Relaxed structures from a DFT study of C2 adsorbed on Si-terminated C54-TiSi2(111)

They can include metastable forms and reference structures, such as a clean host or a free molecule. Learned potentials proposed many of the starting structures, and made any amorphous part.

A slab (C2Si48Ti24), relaxed in rev-vdW-DF2 with the first 30 atoms held:
74
Lattice="11.8869 0 0 -3.2621 11.4608 0 0 0 20" pbc="T T F"
Si 0.07 2.651 6
Si 6.014 2.651 6
Si 2.945 6.471 6
Si 8.889 6.471 6
Si -0.123 10.292 6
Si 5.82 10.292 6
Si 3.042 1.896 6.934
Si 8.986 1.896 6.934
Si -0.026 5.716 6.934
Si 5.917 5.716 6.934
Si 2.849 9.536 6.934
Si 8.792 9.536 6.934
Ti 5.072 0.384 7.256
Ti 11.016 0.384 7.256
Ti 2.004 4.204 7.256
Ti 7.947 4.204 7.256
Ti -1.065 8.024 7.256
Ti 4.879 8.024 7.256
Ti -0.968 3.448 8.19
Ti 4.975 3.448 8.19
Ti 1.907 7.269 8.19
Ti 7.85 7.269 8.19
Ti -1.162 11.089 8.19
Ti 4.782 11.089 8.19
Si 1.062 1.936 8.512
Si 7.005 1.936 8.512
Si 3.937 5.757 8.512
Si 9.88 5.757 8.512
Si 0.868 9.577 8.512
Si 6.812 9.577 8.512
Si 4.015 1.195 9.45
Si 0.978 5.021 9.43
Si 6.843 5.055 9.425
Si 3.788 8.862 9.441
Si 9.947 1.214 9.472
Si -2.163 8.834 9.461
Si 2.93 3.428 9.723
Si 8.828 3.454 9.724
Si -0.146 7.267 9.739
Si 5.778 7.295 9.717
Si 2.73 11.095 9.736
Si 8.671 11.096 9.739
Si 5.892 2.697 10.525
Si -0.248 10.304 10.536
Si 5.689 10.35 10.537
Si 0.001 2.7 10.57
Si 2.816 6.534 10.55
Si 8.711 6.512 10.633
Ti 2.024 1.145 11.08
Ti 7.938 1.211 11.144
Ti -1.026 5 11.066
Ti 4.844 4.995 11.115
Ti 1.806 8.829 11.116
Ti 7.738 8.83 11.143
Ti 4.918 0.437 11.904
Ti 10.923 0.462 11.929
Ti 1.888 4.258 11.888
Ti 7.805 4.365 11.933
Ti -1.274 7.92 11.944
Ti 4.68 8.124 11.869
Si 6.602 6.597 12.204
Si -2.307 10.345 12.244
Si 3.788 2.716 12.289
Si 9.844 2.752 12.299
Si 0.814 6.566 12.262
Si 3.618 10.42 12.267
C 9.599 5.792 12.664
Si 0.424 2.47 12.929
Si 6.13 2.639 12.876
C 9.734 4.454 12.875
Si 3.145 6.376 12.907
Si -0.001 10.191 12.896
Si 5.954 10.27 12.89
Si 8.539 7.207 13.414

A slab (C2Si48Ti24), relaxed in rev-vdW-DF2 with the first 30 atoms held:
74
Lattice="11.8869 0 0 -3.2621 11.4608 0 0 0 20" pbc="T T F"
Si 0.07 2.651 6
Si 6.014 2.651 6
Si 2.945 6.471 6
Si 8.889 6.471 6
Si -0.123 10.292 6
Si 5.82 10.292 6
Si 3.042 1.896 6.934
Si 8.986 1.896 6.934
Si -0.026 5.716 6.934
Si 5.917 5.716 6.934
Si 2.849 9.536 6.934
Si 8.792 9.536 6.934
Ti 5.072 0.384 7.256
Ti 11.016 0.384 7.256
Ti 2.004 4.204 7.256
Ti 7.947 4.204 7.256
Ti -1.065 8.024 7.256
Ti 4.879 8.024 7.256
Ti -0.968 3.448 8.19
Ti 4.975 3.448 8.19
Ti 1.907 7.269 8.19
Ti 7.85 7.269 8.19
Ti -1.162 11.089 8.19
Ti 4.782 11.089 8.19
Si 1.062 1.936 8.512
Si 7.005 1.936 8.512
Si 3.937 5.757 8.512
Si 9.88 5.757 8.512
Si 0.868 9.577 8.512
Si 6.812 9.577 8.512
Si 3.832 8.844 9.441
Si 4.001 1.198 9.451
Si 9.94 1.188 9.467
Si 0.912 5.016 9.453
Si 6.887 5.029 9.46
Si -2.136 8.854 9.463
Si 2.914 3.45 9.717
Si 8.861 3.432 9.736
Si -0.17 7.262 9.709
Si 5.788 7.265 9.748
Si 8.679 11.09 9.736
Si 2.74 11.098 9.764
Si -0.072 2.712 10.538
Si 5.901 2.699 10.537
Si 2.803 6.446 10.548
Si 8.771 6.535 10.537
Si 5.698 10.305 10.515
Si -0.235 10.404 10.658
Ti 1.787 8.804 10.919
Ti 1.951 1.208 11.059
Ti 7.938 1.169 11.135
Ti -1.101 5.001 11.138
Ti 4.886 5.011 11.129
Ti 7.766 8.829 11.165
Ti 4.939 0.403 11.932
Ti 10.909 0.402 11.917
Ti 1.905 4.265 11.931
Ti 7.823 4.275 11.902
Ti -1.102 8.07 11.921
Ti 4.586 8.062 11.937
Si 3.837 2.694 12.21
Si 9.777 2.722 12.258
Si 0.795 6.473 12.251
Si 6.667 6.588 12.295
Si -2.113 10.396 12.253
Si 3.361 10.221 12.72
Si 0.243 2.576 12.892
Si 6.179 2.579 12.895
Si 9.016 6.473 12.89
C 2.652 8.216 12.891
Si 5.803 10.308 12.852
Si 3.285 6.148 12.988
C 1.21 8.206 12.997
Si 0.399 9.955 13.078

A slab (C2Si48Ti24), relaxed in rev-vdW-DF2 with the first 30 atoms held:
74
Lattice="11.8869 0 0 -3.2621 11.4608 0 0 0 20" pbc="T T F"
Si 0.07 2.651 6
Si 6.014 2.651 6
Si 2.945 6.471 6
Si 8.889 6.471 6
Si -0.123 10.292 6
Si 5.82 10.292 6
Si 3.042 1.896 6.934
Si 8.986 1.896 6.934
Si -0.026 5.716 6.934
Si 5.917 5.716 6.934
Si 2.849 9.536 6.934
Si 8.792 9.536 6.934
Ti 5.072 0.384 7.256
Ti 11.016 0.384 7.256
Ti 2.004 4.204 7.256
Ti 7.947 4.204 7.256
Ti -1.065 8.024 7.256
Ti 4.879 8.024 7.256
Ti -0.968 3.448 8.19
Ti 4.975 3.448 8.19
Ti 1.907 7.269 8.19
Ti 7.85 7.269 8.19
Ti -1.162 11.089 8.19
Ti 4.782 11.089 8.19
Si 1.062 1.936 8.512
Si 7.005 1.936 8.512
Si 3.937 5.757 8.512
Si 9.88 5.757 8.512
Si 0.868 9.577 8.512
Si 6.812 9.577 8.512
Si 3.997 1.205 9.448
Si 0.901 5.01 9.444
Si 3.833 8.849 9.435
Si 9.947 1.187 9.467
Si 6.883 5.034 9.459
Si -2.126 8.848 9.469
Si 8.857 3.425 9.731
Si 2.915 3.454 9.708
Si -0.16 7.262 9.714
Si 2.73 11.11 9.722
Si 8.683 11.079 9.74
Si 5.782 7.274 9.774
Si -0.076 2.698 10.539
Si 5.9 2.704 10.534
Si 8.764 6.526 10.525
Si 2.802 6.442 10.561
Si 5.666 10.31 10.553
Si -0.228 10.392 10.667
Ti 1.822 8.826 10.962
Ti 1.951 1.202 11.055
Ti 7.946 1.192 11.114
Ti -1.111 4.981 11.123
Ti 4.886 5.016 11.142
Ti 7.761 8.829 11.168
Ti 4.941 0.423 11.899
Ti 10.929 0.396 11.92
Ti 1.884 4.224 11.908
Ti 7.821 4.274 11.899
Ti -1.048 8.069 11.945
Ti 4.52 8.051 11.977
Si 3.827 2.691 12.203
Si 0.818 6.445 12.212
Si -2.097 10.385 12.249
Si 9.779 2.717 12.262
Si 6.662 6.599 12.305
Si 3.606 10.457 12.352
Si 0.234 2.567 12.898
Si 6.158 2.61 12.894
Si 9.011 6.496 12.873
C 2.573 7.962 12.854
Si 5.945 10.223 12.909
Si 3.263 6.035 13.021
C 1.177 8.191 13.004
Si 0.442 9.966 13.105

A slab (C2Si48Ti24), relaxed in rev-vdW-DF2 with the first 30 atoms held:
74
Lattice="11.8869 0 0 -3.2621 11.4608 0 0 0 20" pbc="T T F"
Si 0.07 2.651 6
Si 6.014 2.651 6
Si 2.945 6.471 6
Si 8.889 6.471 6
Si -0.123 10.292 6
Si 5.82 10.292 6
Si 3.042 1.896 6.934
Si 8.986 1.896 6.934
Si -0.026 5.716 6.934
Si 5.917 5.716 6.934
Si 2.849 9.536 6.934
Si 8.792 9.536 6.934
Ti 5.072 0.384 7.256
Ti 11.016 0.384 7.256
Ti 2.004 4.204 7.256
Ti 7.947 4.204 7.256
Ti -1.065 8.024 7.256
Ti 4.879 8.024 7.256
Ti -0.968 3.448 8.19
Ti 4.975 3.448 8.19
Ti 1.907 7.269 8.19
Ti 7.85 7.269 8.19
Ti -1.162 11.089 8.19
Ti 4.782 11.089 8.19
Si 1.062 1.936 8.512
Si 7.005 1.936 8.512
Si 3.937 5.757 8.512
Si 9.88 5.757 8.512
Si 0.868 9.577 8.512
Si 6.812 9.577 8.512
Si 0.914 5.032 9.442
Si 6.848 5.056 9.446
Si 3.785 8.846 9.449
Si 4.008 1.221 9.473
Si 9.973 1.215 9.456
Si -2.132 8.842 9.461
Si 2.924 3.468 9.72
Si 8.832 3.454 9.701
Si -0.145 7.279 9.736
Si 5.798 7.293 9.729
Si 8.679 11.084 9.739
Si 2.708 11.094 9.759
Si 0.016 2.731 10.519
Si 2.805 6.519 10.543
Si 8.761 6.509 10.523
Si -0.268 10.323 10.518
Si 5.886 2.744 10.609
Si 5.71 10.302 10.551
Ti 7.93 1.154 11.021
Ti 1.98 1.167 11.114
Ti -1.077 5.013 11.141
Ti 4.844 5.023 11.127
Ti 1.796 8.823 11.122
Ti 7.763 8.814 11.136
Ti 10.876 0.401 11.911
Ti 7.753 4.2 11.928
Ti 1.816 4.273 11.859
Ti -1.191 8.103 11.906
Ti 4.733 8.052 11.889
Ti 5.168 0.62 12.014
Si 3.753 2.751 12.204
Si 9.854 2.782 12.232
Si 6.673 6.549 12.272
Si 0.742 6.584 12.267
Si 3.663 10.326 12.265
Si -2.293 10.396 12.308
C 6.94 2.09 12.773
Si 0.073 10.373 12.847
C 8.274 2.271 12.892
Si 0.26 2.525 12.925
Si 3.072 6.397 12.903
Si 9.005 6.422 12.871
Si 6.003 10.156 12.914
Si 5.652 3.313 13.486

A slab (C2Si48Ti24), relaxed in rev-vdW-DF2 with the first 30 atoms held:
74
Lattice="11.8869 0 0 -3.2621 11.4608 0 0 0 20" pbc="T T F"
Si 0.07 2.651 6
Si 6.014 2.651 6
Si 2.945 6.471 6
Si 8.889 6.471 6
Si -0.123 10.292 6
Si 5.82 10.292 6
Si 3.042 1.896 6.934
Si 8.986 1.896 6.934
Si -0.026 5.716 6.934
Si 5.917 5.716 6.934
Si 2.849 9.536 6.934
Si 8.792 9.536 6.934
Ti 5.072 0.384 7.256
Ti 11.016 0.384 7.256
Ti 2.004 4.204 7.256
Ti 7.947 4.204 7.256
Ti -1.065 8.024 7.256
Ti 4.879 8.024 7.256
Ti -0.968 3.448 8.19
Ti 4.975 3.448 8.19
Ti 1.907 7.269 8.19
Ti 7.85 7.269 8.19
Ti -1.162 11.089 8.19
Ti 4.782 11.089 8.19
Si 1.062 1.936 8.512
Si 7.005 1.936 8.512
Si 3.937 5.757 8.512
Si 9.88 5.757 8.512
Si 0.868 9.577 8.512
Si 6.812 9.577 8.512
Si 0.932 5.018 9.448
Si -2.138 8.849 9.45
Si 3.987 1.192 9.457
Si 9.925 1.194 9.461
Si 6.901 5.031 9.452
Si 3.805 8.84 9.462
Si 2.895 3.43 9.729
Si 8.872 3.442 9.728
Si -0.152 7.277 9.707
Si 5.793 7.256 9.727
Si 2.73 11.081 9.742
Si 8.665 11.089 9.725
Si 5.863 2.618 10.499
Si -0.072 2.676 10.548
Si -0.252 10.345 10.539
Si 8.801 6.524 10.555
Si 5.684 10.33 10.563
Si 2.833 6.55 10.653
Ti 4.841 4.939 11.043
Ti 1.971 1.167 11.099
Ti -1.076 4.981 11.095
Ti 1.777 8.848 11.091
Ti 7.744 8.837 11.105
Ti 7.926 1.202 11.166
Ti 10.875 0.426 11.903
Ti 4.943 0.461 11.915
Ti 1.828 4.256 11.897
Ti 7.864 4.337 11.903
Ti -1.171 8.101 11.882
Ti 4.794 7.983 11.956
Si 0.808 6.584 12.142
Si 3.701 2.72 12.304
Si 9.784 2.731 12.265
Si 3.626 10.341 12.271
Si -2.303 10.392 12.264
Si 6.884 6.652 12.37
Si 0.227 2.569 12.914
Si 5.991 2.865 12.903
C 6.079 4.866 12.873
Si 5.958 10.238 12.932
Si 0.044 10.252 12.903
C 5.154 5.933 13.037
Si 3.295 6.088 13.048
Si 9.23 6.374 12.951
